Relaxed structures from a DFT study of the coincidence interface of Mo(110) with Al-terminated α-Al2O3(0001)

They can include metastable forms and reference structures, such as a clean host or a free molecule. Learned potentials proposed many of the starting structures, and made any amorphous part.

A slab (Al32Mo39O48), relaxed in r2SCAN with the first 119 atoms held:
119
Lattice="6.3667 5.1451 0 -5.4572 7.7176 0 0 0 29.8344" pbc="T T F"
Mo 3.213 3.692 8.189
Mo 2.276 6.23 8.18
Mo -3.186 6.235 8.147
Mo 1.359 1.109 8.181
Mo -2.231 3.665 8.175
Mo 0.497 3.664 8.198
Mo 4.999 6.236 8.203
Mo -0.445 6.254 8.19
Mo -1.372 8.831 8.19
Mo 1.388 8.823 8.172
Mo 0.464 11.406 8.182
Mo 2.281 10.109 10.248
Mo -0.438 2.366 10.317
Mo 2.278 2.394 10.335
Mo 1.394 4.938 10.314
Mo -1.351 4.972 10.296
Mo 4.097 4.964 10.337
Mo -4.99 7.516 10.304
Mo 0.465 7.51 10.294
Mo 3.195 7.524 10.298
Mo -2.269 7.555 10.288
Mo -0.459 10.109 10.307
Mo -2.218 3.698 12.45
Mo -0.445 6.247 12.518
Mo -3.135 6.255 12.529
Mo -1.375 8.809 12.5
Mo 1.322 8.813 12.465
Mo 0.457 3.72 12.579
Mo 5.059 6.25 12.608
Mo 2.267 6.255 12.594
Mo -4.118 8.798 12.564
Mo 0.479 11.422 12.593
Mo 3.209 3.647 12.673
Mo 3.192 7.645 14.45
Mo 2.319 10.01 14.396
Mo 2.149 2.237 14.574
Mo -0.456 2.603 14.64
Mo -2.215 7.505 14.649
Mo 0.378 7.623 14.669
Al -0.584 10.167 14.75
Al 1.951 4.953 15.034
Al 0.773 12.703 15.327
O 0.819 5.817 16.192
O 0.999 2.644 16.328
O -3.994 7.658 16.281
O -1.973 9.632 16.252
O 0.047 11.114 16.287
O -1.263 3.759 16.429
O 3.162 4.569 16.359
O 5.369 6.263 16.369
O -1.783 6.466 16.382
O 2.905 7.303 16.522
O 2.539 10.108 16.504
O 0.535 8.318 16.57
Al -0.633 5.346 17.096
Al 3.845 5.931 17.244
Al 3.52 8.82 17.238
Al -3.435 9.147 17.251
Al 0.947 9.879 17.296
Al 3.978 3.304 17.458
Al -3.2 6.465 17.518
Al -0.348 2.569 17.596
Al 1.342 7.057 17.588
O 2.54 2.873 18.528
O 0.137 4.197 18.5
O 4.634 4.844 18.533
O -2.231 5.027 18.526
O -0.199 6.689 18.538
O 4.377 7.525 18.541
O -2.627 8.017 18.498
O 0.577 1.299 18.565
O 2.388 5.846 18.59
O 2.038 8.663 18.567
O -0.362 9.707 18.572
O 1.624 11.252 18.552
Al -1.022 8.132 19.334
Al 1.719 4.276 19.374
Al 0.788 12.644 19.387
Al 3.504 8.77 19.691
Al -0.751 5.375 19.803
Al 3.759 6.004 19.868
Al -3.501 9.245 19.85
Al 1.028 9.925 19.869
O 1.102 2.907 20.737
O 3.092 4.49 20.723
O -1.633 6.737 20.712
O -4.183 7.713 20.724
O 0.383 8.354 20.692
O -1.922 9.347 20.744
O 0.193 11.29 20.746
O -1.441 3.882 20.818
O 0.8 5.495 20.775
O 5.341 6.157 20.759
O 2.952 7.391 20.813
O 2.606 9.982 20.839
Al -1.345 10.955 21.741
Al -0.42 2.591 21.779
Al -3.154 6.467 21.765
Al 1.385 7.097 21.762
Al 1.682 4.329 21.999
Al -1.044 8.194 21.962
Al 0.775 12.696 22.002
Al 3.524 8.853 22.186
O 0.379 1.329 22.886
O 2.662 3.115 22.893
O 0.194 3.989 22.932
O 4.731 4.634 22.91
O 2.183 5.832 22.895
O -0.07 6.995 22.878
O -2.535 7.857 22.893
O -0.541 9.693 22.855
O 1.749 11.483 22.909
O -2.344 5.229 22.96
Al -0.673 5.431 23.028
O 4.497 7.6 22.977
O 1.99 8.499 22.981
Al 3.838 6.048 23.085
Al -3.422 9.277 23.054
Al 1.103 9.934 23.075

A slab (Al32Mo40O48), relaxed in r2SCAN with the first 120 atoms held:
120
Lattice="6.3667 5.1451 0 -5.4572 7.7176 0 0 0 29.8344" pbc="T T F"
Mo 4.588 5.699 7.878
Mo 0.084 10.846 7.872
Mo 0.075 3.128 7.892
Mo 2.816 3.127 7.864
Mo -3.572 5.692 7.891
Mo -0.864 5.698 7.895
Mo 1.841 5.719 7.883
Mo -4.473 8.257 7.893
Mo -1.727 8.258 7.888
Mo 0.996 8.282 7.894
Mo 3.715 8.297 7.883
Mo 3.702 4.407 9.947
Mo 1.881 1.811 9.999
Mo -0.849 1.86 9.997
Mo -1.774 4.419 10.031
Mo 0.967 4.408 9.996
Mo -2.663 6.965 10.041
Mo 0.062 6.985 10.047
Mo 2.782 6.988 10.026
Mo -0.832 9.548 10.003
Mo 1.894 9.546 10.028
Mo 0.989 12.123 10.002
Mo 4.631 5.687 12.126
Mo 0.046 3.118 12.199
Mo 2.787 3.122 12.181
Mo 1.846 5.653 12.219
Mo -1.746 8.275 12.249
Mo 0.088 10.806 12.218
Mo -0.827 5.692 12.313
Mo -3.543 5.751 12.333
Mo -4.477 8.243 12.252
Mo 0.987 8.279 12.311
Mo 3.706 8.336 12.332
Mo -0.955 1.766 14.236
Mo 1.9 1.926 14.236
Mo 3.843 4.42 14.199
Mo 2.87 6.816 14.251
Mo -0.895 9.556 14.33
Mo -2.584 7.142 14.419
Mo 0.038 7.075 14.36
Al -2.679 3.808 15.522
Al 1.747 4.398 15.63
Al 0.907 12.631 15.583
O 0.874 5.786 16.345
O -0.831 1.227 16.433
O 1.182 2.837 16.362
O -1.153 3.899 16.412
O -3.575 5.1 16.353
O 2.998 7.364 16.396
O -3.848 7.73 16.404
O 0.644 8.404 16.436
O 0.259 11.171 16.421
O 3.377 4.577 16.469
O -1.565 6.694 16.45
O -1.782 9.595 16.492
Al -0.931 8.201 17.187
Al 1.277 9.925 17.209
Al -0.613 5.353 17.251
Al 3.981 6.084 17.278
Al -3.381 9.303 17.285
Al -0.325 2.677 17.519
Al 1.577 7.185 17.55
Al -3.076 6.447 17.552
Al -1.22 11.086 17.572
O -0.061 6.991 18.508
O -2.364 8.105 18.495
O 0.744 1.407 18.578
O 2.699 2.981 18.604
O 0.258 4.309 18.551
O 4.796 4.913 18.579
O -2.006 5.279 18.598
O 2.525 5.942 18.577
O 4.54 7.477 18.577
O 2.078 8.785 18.563
O -0.243 9.675 18.554
O 1.782 11.319 18.57
Al 1.862 4.406 19.401
Al 3.683 8.862 19.405
Al 0.95 12.734 19.401
Al -0.892 8.238 19.667
Al 1.221 9.979 19.85
Al 2.083 1.69 19.895
Al -0.638 5.455 19.883
Al 3.936 6.136 19.868
O -4.007 7.826 20.725
O 1.245 3.037 20.775
O -1.305 3.954 20.753
O 3.241 4.612 20.751
O 0.941 5.626 20.777
O 5.515 6.242 20.787
O -1.453 6.859 20.799
O 3.08 7.512 20.772
O 0.523 8.482 20.825
O -1.786 9.44 20.833
O 2.773 10.107 20.805
O 0.35 11.349 20.754
Al -0.285 2.704 21.778
Al -3.007 6.563 21.78
Al 1.548 7.2 21.794
Al -1.183 11.081 21.786
Al 1.831 4.443 22.021
Al 3.654 8.94 22.03
Al 0.932 12.81 22.014
Al -0.873 8.317 22.174
O 0.522 1.444 22.903
O -1.735 2.582 22.929
O 2.811 3.228 22.923
O 0.336 4.1 22.94
O 4.889 4.75 22.925
O -2.209 5.302 22.917
O 2.342 5.938 22.91
O -4.46 6.46 22.915
O 0.094 7.069 22.981
O -2.401 7.966 22.986
O 2.159 8.601 22.952
O -0.377 9.835 22.964
Al -0.555 5.516 23.111
Al 3.998 6.172 23.072
Al -3.288 9.397 23.107
Al 1.293 10.043 23.054

A slab (Al32Mo43O48), relaxed in r2SCAN with the first 123 atoms held:
123
Lattice="6.3667 5.1451 0 -5.4572 7.7176 0 0 0 29.8344" pbc="T T F"
Mo 4.51 6.301 7.377
Mo -0.06 11.441 7.382
Mo 0.841 1.149 7.382
Mo -0.043 3.72 7.387
Mo 2.692 3.729 7.387
Mo -3.71 6.287 7.388
Mo -0.959 6.29 7.373
Mo 1.768 6.306 7.374
Mo -1.893 8.855 7.383
Mo 0.828 8.869 7.392
Mo 3.584 8.873 7.379
Mo -0.968 2.434 9.507
Mo 1.754 2.425 9.527
Mo -1.88 5.009 9.505
Mo 0.855 4.995 9.506
Mo 3.576 4.994 9.502
Mo -2.783 7.591 9.492
Mo -0.052 7.59 9.501
Mo 2.685 7.572 9.499
Mo -0.97 10.167 9.537
Mo 1.766 10.161 9.505
Mo 0.845 12.727 9.521
Mo 0.845 1.157 11.749
Mo -0.968 6.297 11.705
Mo 1.814 6.264 11.718
Mo 0.877 8.887 11.729
Mo -0.026 3.708 11.753
Mo 2.663 3.728 11.783
Mo -3.752 6.325 11.777
Mo 4.531 6.272 11.782
Mo -1.926 8.883 11.766
Mo 3.602 8.865 11.755
Mo -0.096 11.436 11.782
Mo 0.003 7.603 13.677
Mo -1.814 5.073 13.761
Mo -0.962 2.302 13.928
Mo 0.889 5.069 13.916
Mo 2.698 7.52 13.864
Mo -2.98 7.584 13.929
Mo -1.034 10.119 13.887
Mo 1.794 10.234 13.902
Mo 1.667 2.438 13.981
Mo 3.529 4.933 13.986
Al 0.996 12.719 15.57
Al 3.629 8.896 15.899
Al -0.926 8.23 15.958
O -0.818 1.285 16.281
O 1.251 2.813 16.337
O 3.487 4.652 16.33
O 0.928 5.705 16.366
O 2.979 7.348 16.412
O -3.775 7.808 16.375
O -1.717 9.71 16.441
O 0.374 11.26 16.424
O -1.133 3.929 16.524
O -3.608 5.135 16.473
O -1.545 6.71 16.549
O 0.676 8.435 16.589
Al 1.866 4.349 16.978
Al 4.048 6.132 17.221
Al -0.592 5.448 17.313
Al -3.257 9.283 17.263
Al 1.255 9.961 17.339
Al -0.263 2.638 17.495
Al -1.074 11.113 17.527
Al -3.019 6.551 17.582
Al 1.535 7.221 17.59
O 2.733 3.205 18.426
O 0.446 4.255 18.431
O 4.864 4.976 18.541
O 2.544 5.869 18.502
O 0.783 1.455 18.564
O -1.944 5.287 18.649
O 0.035 6.85 18.647
O 4.571 7.485 18.551
O -2.418 8.226 18.591
O 2.128 8.805 18.62
O -0.148 9.862 18.632
O 1.865 11.39 18.625
Al -2.625 3.744 19.426
Al -5.368 7.631 19.422
Al -0.803 8.307 19.432
Al 1.89 4.413 19.576
Al 4.001 6.153 19.847
Al -0.611 5.588 19.929
Al -3.311 9.335 19.897
Al 1.273 10.04 19.903
O -1.225 3.994 20.744
O -0.802 1.135 20.784
O 1.329 3.038 20.76
O 3.303 4.653 20.777
O -3.535 4.998 20.846
O 1.003 5.61 20.804
O -1.431 6.939 20.809
O 3.139 7.522 20.755
O -3.979 7.853 20.773
O 0.569 8.509 20.778
O -1.735 9.523 20.795
O 0.406 11.416 20.794
Al -0.221 2.736 21.771
Al -2.958 6.604 21.816
Al 1.601 7.254 21.786
Al -1.129 11.098 21.791
Al -2.646 3.844 22.044
Al -5.389 7.689 22.042
Al 1.903 4.489 22.108
Al -0.84 8.34 22.051
O 0.578 1.485 22.909
O -1.672 2.625 22.922
O 4.932 4.787 22.95
O -2.143 5.338 22.939
O 2.399 5.997 22.937
O 0.143 7.115 22.936
O 2.22 8.633 22.948
O -0.329 9.841 22.924
O 2.87 3.258 22.954
O 0.389 4.138 22.959
O -4.412 6.486 22.959
O -2.335 8.003 22.972
Al -0.492 5.566 23.133
Al 4.06 6.219 23.078
Al -3.227 9.422 23.111
Al 1.333 10.065 23.065

A slab (Al32Mo44O48), relaxed in r2SCAN with the first 124 atoms held:
124
Lattice="6.3667 5.1451 0 -5.4572 7.7176 0 0 0 29.8344" pbc="T T F"
Mo 3.685 4.829 7.186
Mo -0.857 9.991 7.178
Mo -0.865 2.251 7.188
Mo 1.883 2.252 7.181
Mo -1.771 4.829 7.182
Mo 0.965 4.828 7.192
Mo -2.668 7.405 7.183
Mo 0.051 7.401 7.192
Mo 2.784 7.403 7.179
Mo 1.88 9.98 7.183
Mo 0.966 12.546 7.185
Mo 0.968 0.968 9.312
Mo 0.052 3.548 9.305
Mo 2.785 3.548 9.32
Mo -3.589 6.115 9.322
Mo -0.855 6.119 9.322
Mo 1.871 6.111 9.326
Mo 4.613 6.116 9.313
Mo -1.767 8.686 9.318
Mo 0.959 8.688 9.303
Mo 3.689 8.69 9.31
Mo 0.056 11.263 9.314
Mo 1.853 2.282 11.538
Mo -1.743 4.863 11.53
Mo 2.742 7.363 11.504
Mo -0.815 9.973 11.544
Mo -0.829 2.238 11.564
Mo 0.938 4.828 11.603
Mo 3.718 4.828 11.586
Mo -2.675 7.397 11.557
Mo 0.052 7.408 11.59
Mo 1.848 9.992 11.574
Mo 0.987 12.545 11.606
Mo 3.679 8.656 13.438
Mo 2.818 3.58 13.617
Mo -1.774 8.76 13.591
Mo 1.037 0.985 13.669
Mo 1.866 6.128 13.74
Mo -0.007 3.517 13.823
Mo -0.933 6.119 13.79
Mo 4.62 6.158 13.784
Mo 0.967 8.646 13.829
Mo 0.064 11.228 13.799
Mo -3.557 5.989 13.862
Al 1.789 4.357 16.005
Al -0.858 8.177 15.986
Al 3.661 8.852 15.969
Al 0.883 12.721 15.963
O 0.811 8.483 16.323
O 0.244 11.146 16.327
O -3.584 5.184 16.377
O 0.97 5.817 16.437
O 5.425 6.396 16.399
O -1.503 6.627 16.403
O -3.842 7.797 16.43
O -1.802 9.572 16.401
O 1.158 2.8 16.459
O -1.052 3.936 16.468
O 3.414 4.536 16.536
O 3.033 7.333 16.543
Al -3.307 9.281 17.328
Al 1.269 9.966 17.292
Al -0.538 5.435 17.356
Al 3.962 6.052 17.374
Al -0.287 2.675 17.629
Al -2.99 6.544 17.593
Al 1.579 7.198 17.63
Al -1.205 11.016 17.597
O 0.731 1.402 18.606
O 2.728 2.963 18.608
O 0.304 4.286 18.602
O 4.845 4.896 18.583
O -1.978 5.279 18.604
O 0.013 6.88 18.573
O 4.568 7.488 18.636
O -2.44 8.112 18.563
O 2.112 8.801 18.565
O -0.164 9.764 18.553
O 1.811 11.356 18.554
O 2.561 5.919 18.656
Al 1.897 4.371 19.479
Al -0.851 8.242 19.456
Al 3.708 8.888 19.467
Al 0.972 12.731 19.461
Al -0.584 5.488 19.921
Al 3.959 6.14 19.933
Al -3.328 9.347 19.908
Al 1.231 9.989 19.889
O 1.293 3.01 20.802
O -1.264 3.966 20.787
O 3.283 4.601 20.79
O 0.987 5.603 20.835
O 5.537 6.237 20.831
O -1.433 6.872 20.784
O 3.111 7.524 20.803
O -3.998 7.814 20.769
O 0.552 8.467 20.763
O -1.737 9.451 20.798
O 2.809 10.103 20.802
O 0.384 11.364 20.779
Al -0.243 2.703 21.813
Al -2.973 6.559 21.793
Al 1.575 7.207 21.807
Al -1.153 11.06 21.797
Al -2.677 3.797 22.067
Al 1.874 4.442 22.08
Al -5.403 7.656 22.065
Al -0.858 8.298 22.054
O 0.559 1.439 22.945
O -2.17 5.305 22.932
O 2.381 5.947 22.948
O -4.428 6.436 22.945
O -0.354 9.801 22.927
O -1.701 2.579 22.96
O 2.85 3.216 22.956
O 0.371 4.099 22.98
O 4.92 4.737 22.968
O 0.117 7.086 22.95
O -2.361 7.959 22.954
O 2.186 8.607 22.966
Al -0.514 5.528 23.107
Al 4.039 6.166 23.121
Al -3.244 9.382 23.122
Al 1.299 10.03 23.108

A slab (Al32Mo45O48), relaxed in r2SCAN with the first 125 atoms held:
125
Lattice="6.3667 5.1451 0 -5.4572 7.7176 0 0 0 29.8344" pbc="T T F"
Mo 3.426 3.521 6.747
Mo -1.126 8.657 6.752
Mo -2.028 3.513 6.748
Mo 0.709 3.518 6.745
Mo -2.938 6.088 6.744
Mo -0.206 6.07 6.734
Mo 2.52 6.093 6.745
Mo 5.25 6.102 6.745
Mo -3.849 8.665 6.742
Mo 1.614 8.662 6.747
Mo 0.711 11.247 6.743
Mo -0.211 2.229 8.884
Mo 2.518 2.239 8.874
Mo -1.108 4.803 8.874
Mo 1.611 4.803 8.877
Mo 4.341 4.804 8.872
Mo -4.762 7.384 8.869
Mo -2.021 7.382 8.853
Mo 0.714 7.381 8.871
Mo 3.439 7.373 8.882
Mo 2.527 9.944 8.87
Mo -0.207 9.95 8.873
Mo 0.687 3.507 11.133
Mo 3.428 3.535 11.148
Mo -2.951 6.078 11.057
Mo -0.219 6.086 11.11
Mo 2.536 6.096 11.099
Mo 1.602 8.627 11.112
Mo -3.822 8.703 11.119
Mo -1.098 8.707 11.087
Mo 0.686 11.241 11.094
Mo -2.007 3.509 11.157
Mo 5.245 6.087 11.151
Mo 1.571 4.798 13.167
Mo -4.851 7.417 13.234
Mo -1.941 7.464 13.175
Mo 2.542 9.97 13.235
Mo 3.4 7.327 13.3
Mo 0.751 7.393 13.3
Mo -0.181 9.985 13.252
Mo -0.235 2.219 13.406
Mo 2.475 2.251 13.374
Mo -1.141 4.806 13.359
Mo 4.265 4.775 13.393
Mo -3.147 6.526 15.025
Al -0.962 8.262 15.833
Al 3.638 8.864 15.831
Al 1.792 4.367 15.896
Al 0.782 12.742 15.89
O -0.908 1.321 16.419
O 1.158 2.838 16.447
O -1.136 3.995 16.429
O 3.441 4.617 16.397
O 0.889 5.778 16.41
O 2.976 7.356 16.362
O 0.655 8.456 16.419
O -1.856 9.629 16.413
O -3.597 5.124 16.501
O -1.654 6.76 16.55
O 0.248 11.194 16.483
O -3.921 7.727 16.566
Al 3.934 6.123 17.305
Al -0.6 5.456 17.352
Al -3.34 9.342 17.362
Al 1.179 9.937 17.354
Al -0.32 2.716 17.592
Al 1.49 7.203 17.551
Al -1.232 11.077 17.595
Al -3.035 6.604 17.907
O 0.698 1.446 18.619
O 2.692 3.027 18.599
O 0.233 4.3 18.595
O 4.779 4.957 18.584
O 2.509 5.955 18.576
O -0.052 6.877 18.589
O 4.499 7.529 18.583
O 2.055 8.799 18.568
O -0.223 9.803 18.626
O -2.03 5.295 18.666
O -2.492 8.187 18.659
O 1.759 11.373 18.678
Al 1.838 4.419 19.451
Al -0.867 8.273 19.486
Al 3.641 8.885 19.476
Al 0.895 12.794 19.493
Al -0.635 5.509 19.94
Al 3.899 6.164 19.897
Al -3.37 9.393 19.943
Al 1.167 10.035 19.941
O 1.238 3.051 20.805
O -1.323 3.986 20.797
O 3.223 4.641 20.778
O 0.942 5.637 20.819
O 5.478 6.274 20.822
O -1.486 6.902 20.812
O 3.056 7.544 20.79
O -4.052 7.858 20.805
O 0.501 8.498 20.795
O -1.791 9.498 20.85
O 2.751 10.129 20.839
O 0.321 11.411 20.824
Al -0.301 2.736 21.815
Al -3.027 6.597 21.831
Al 1.522 7.236 21.812
Al -1.212 11.099 21.824
Al 1.815 4.475 22.065
Al -0.912 8.337 22.09
Al 3.638 8.978 22.079
Al 0.905 12.833 22.088
O 2.319 5.978 22.943
O 0.501 1.479 22.951
O -1.758 2.611 22.965
O 2.788 3.262 22.967
O 0.314 4.137 22.974
O 4.859 4.78 22.988
O -2.225 5.335 22.959
O -4.484 6.471 22.979
O 0.065 7.114 22.967
O -2.414 7.994 22.992
O 2.135 8.632 22.979
O -0.405 9.838 22.965
Al -0.569 5.561 23.138
Al 3.972 6.204 23.128
Al -3.299 9.423 23.127
Al 1.252 10.059 23.135

A slab (Al32Mo46O48), relaxed in r2SCAN with the first 126 atoms held:
126
Lattice="6.3667 5.1451 0 -5.4572 7.7176 0 0 0 29.8344" pbc="T T F"
Mo 3.152 3.958 6.472
Mo -1.399 9.101 6.475
Mo 1.33 1.383 6.474
Mo -2.314 3.953 6.477
Mo 0.42 3.951 6.477
Mo -3.216 6.529 6.473
Mo -0.491 6.521 6.464
Mo 2.236 6.53 6.479
Mo 4.97 6.516 6.468
Mo 1.329 9.103 6.472
Mo 0.431 11.685 6.47
Mo -0.479 2.669 8.604
Mo 2.239 2.671 8.6
Mo -1.394 5.238 8.604
Mo 1.334 5.235 8.595
Mo 4.064 5.239 8.609
Mo -5.041 7.818 8.609
Mo -2.305 7.819 8.591
Mo 0.424 7.823 8.599
Mo 3.164 7.807 8.592
Mo -0.499 10.39 8.603
Mo 2.236 10.387 8.598
Mo 1.346 1.403 10.847
Mo 0.409 3.925 10.843
Mo -2.287 3.961 10.831
Mo -3.222 6.531 10.82
Mo -0.491 6.509 10.82
Mo 2.226 6.527 10.814
Mo -1.397 9.13 10.829
Mo 1.35 9.107 10.79
Mo 3.138 3.968 10.881
Mo 4.965 6.515 10.886
Mo 0.407 11.678 10.863
Mo -1.39 5.244 13.041
Mo 1.336 5.249 13.023
Mo 3.192 7.821 13.019
Mo -2.302 7.852 12.998
Mo 0.365 7.919 12.959
Mo 2.246 10.368 13.01
Mo -0.53 10.458 13.029
Mo -0.485 2.665 13.091
Mo 2.196 2.683 13.055
Mo 4.038 5.274 13.132
Mo -5.088 7.794 13.064
Mo -3.257 6.659 14.883
Mo 1.606 7.027 14.901
Al -1.01 8.285 15.713
Al 3.641 8.87 15.708
Al 1.787 4.317 15.782
Al 6.149 5.039 15.81
O 1.119 2.842 16.416
O -1.178 3.987 16.428
O 0.918 5.777 16.444
O 5.378 6.45 16.442
O -1.676 6.756 16.447
O 0.638 8.364 16.416
O -1.863 9.615 16.427
O 2.725 10.267 16.387
O 0.201 11.197 16.446
O 3.357 4.614 16.469
O 2.907 7.416 16.52
O -3.988 7.744 16.518
Al -0.661 5.46 17.323
Al -3.381 9.337 17.324
Al 1.169 9.965 17.305
Al 3.902 6.09 17.366
Al -0.367 2.711 17.561
Al -1.274 11.056 17.576
Al -3.076 6.606 17.807
Al 1.471 7.248 17.811
O 0.653 1.449 18.601
O 2.651 3.011 18.603
O 0.2 4.324 18.576
O 4.735 4.943 18.612
O -2.07 5.313 18.631
O -0.109 6.886 18.609
O 4.461 7.528 18.605
O -2.541 8.171 18.624
O 2.022 8.83 18.599
O -0.243 9.788 18.591
O 1.73 11.368 18.631
O 2.47 5.959 18.652
Al 1.797 4.392 19.46
Al -0.941 8.297 19.484
Al 3.631 8.908 19.48
Al 0.871 12.787 19.465
Al 2.037 1.673 19.916
Al -0.673 5.522 19.93
Al 3.872 6.163 19.936
Al 1.133 10.038 19.923
O 1.196 3.052 20.797
O -1.356 3.999 20.792
O 3.184 4.637 20.794
O 0.897 5.641 20.834
O 5.446 6.281 20.833
O -1.528 6.907 20.807
O 3.02 7.554 20.805
O -4.094 7.857 20.787
O 0.461 8.5 20.785
O -1.831 9.493 20.824
O 2.719 10.137 20.829
O 0.286 11.408 20.808
Al -0.337 2.739 21.817
Al -3.068 6.599 21.817
Al 1.483 7.243 21.822
Al -1.25 11.1 21.815
Al 1.78 4.481 22.074
Al 6.325 5.12 22.075
Al -0.952 8.336 22.079
Al 3.597 8.983 22.08
O 0.463 1.479 22.951
O -1.796 2.617 22.966
O 2.75 3.258 22.963
O 0.277 4.137 22.977
O 4.823 4.779 22.981
O -2.263 5.34 22.952
O 2.285 5.983 22.953
O -4.523 6.475 22.966
O 0.025 7.121 22.968
O -2.455 7.996 22.979
O 2.093 8.642 22.98
O -0.448 9.839 22.95
Al -0.607 5.564 23.122
Al 3.941 6.206 23.133
Al -3.339 9.422 23.13
Al 1.207 10.067 23.127

A slab (Al32Mo47O48), relaxed in r2SCAN with the first 127 atoms held:
127
Lattice="6.3667 5.1451 0 -5.4572 7.7176 0 0 0 29.8344" pbc="T T F"
Mo -0.025 0.246 6.344
Mo 1.806 10.539 6.328
Mo -0.929 2.822 6.343
Mo 1.792 2.817 6.332
Mo -1.843 5.401 6.346
Mo 0.885 5.384 6.341
Mo 3.612 5.396 6.339
Mo -2.752 7.966 6.334
Mo -0.021 7.968 6.34
Mo 2.71 7.98 6.348
Mo -0.929 10.533 6.347
Mo 0.891 1.533 8.47
Mo -2.757 4.106 8.469
Mo -0.018 4.109 8.466
Mo 2.709 4.115 8.469
Mo -3.655 6.679 8.474
Mo -0.933 6.682 8.462
Mo 1.792 6.681 8.471
Mo 4.524 6.678 8.462
Mo 0.882 9.249 8.482
Mo -1.842 9.25 8.459
Mo -0.012 11.822 8.455
Mo -0.023 0.264 10.69
Mo -0.937 2.822 10.713
Mo 1.801 2.812 10.698
Mo -1.831 5.389 10.706
Mo 0.888 5.413 10.716
Mo 3.635 5.394 10.681
Mo -2.752 7.948 10.707
Mo -0.02 7.988 10.716
Mo 2.702 7.952 10.715
Mo -0.955 10.541 10.687
Mo 1.793 10.543 10.725
Mo 0.908 1.551 12.896
Mo -2.825 4.053 12.924
Mo 2.705 4.179 12.911
Mo -0.986 6.643 12.947
Mo -3.643 6.706 12.909
Mo 1.753 6.687 12.897
Mo 4.528 6.676 12.918
Mo 0.82 9.228 12.936
Mo -1.835 9.281 12.917
Mo 0.061 11.861 12.902
Mo 0.034 4.128 12.954
Mo -1.272 10.964 14.809
Mo -0.823 2.917 14.886
Mo -1.935 5.193 14.912
Al 2.376 8.602 15.387
Al -0.928 8.198 15.585
Al 0.884 12.746 15.626
Al 1.674 4.45 15.662
O 5.435 6.431 16.347
O 0.716 8.508 16.32
O 2.685 10.228 16.299
O 1.037 2.897 16.391
O 3.334 4.51 16.416
O -1.581 6.725 16.428
O 2.907 7.312 16.434
O -3.932 7.805 16.422
O -1.793 9.596 16.395
O 0.883 5.781 16.483
O 0.17 11.273 16.452
O -1.198 4.019 16.577
Al -3.397 9.323 17.243
Al 3.908 6.105 17.264
Al 1.189 10.02 17.336
Al -0.584 5.508 17.437
Al -3.084 6.617 17.6
Al 1.5 7.181 17.636
Al -1.259 11.105 17.734
Al -0.337 2.773 17.752
O 0.663 1.465 18.596
O 2.632 3.025 18.581
O 4.758 4.97 18.567
O -2.064 5.357 18.62
O 2.504 5.937 18.611
O -0.056 6.912 18.604
O 4.472 7.524 18.603
O -2.524 8.186 18.551
O 2.014 8.821 18.565
O -0.24 9.817 18.596
O 1.748 11.383 18.564
O 0.205 4.325 18.671
Al -0.934 8.284 19.449
Al 3.617 8.939 19.422
Al 0.903 12.782 19.438
Al 1.821 4.428 19.48
Al 2.058 1.674 19.885
Al 3.881 6.193 19.897
Al 1.15 10.02 19.914
Al -0.677 5.533 19.962
O 1.22 3.052 20.8
O -1.355 4.003 20.78
O 3.204 4.65 20.776
O 0.912 5.651 20.839
O 5.46 6.287 20.804
O -1.519 6.926 20.792
O 3.025 7.561 20.787
O -4.076 7.86 20.754
O 0.468 8.506 20.775
O -1.819 9.503 20.795
O 2.727 10.147 20.804
O 0.301 11.417 20.767
Al -0.325 2.747 21.801
Al -3.057 6.607 21.795
Al 1.494 7.249 21.809
Al -1.234 11.109 21.794
Al 6.337 5.13 22.044
Al 3.606 8.984 22.05
Al 1.793 4.488 22.078
Al -0.939 8.343 22.057
O 0.474 1.483 22.929
O -1.783 2.624 22.947
O -2.253 5.347 22.927
O 2.3 5.991 22.949
O -4.514 6.483 22.935
O -0.433 9.85 22.924
O 2.771 3.267 22.953
O 0.287 4.145 22.973
O 4.839 4.786 22.951
O 0.032 7.126 22.957
O -2.445 8.007 22.954
O 2.107 8.649 22.963
Al -0.599 5.571 23.131
Al 3.957 6.213 23.109
Al -3.329 9.433 23.099
Al 1.222 10.074 23.11
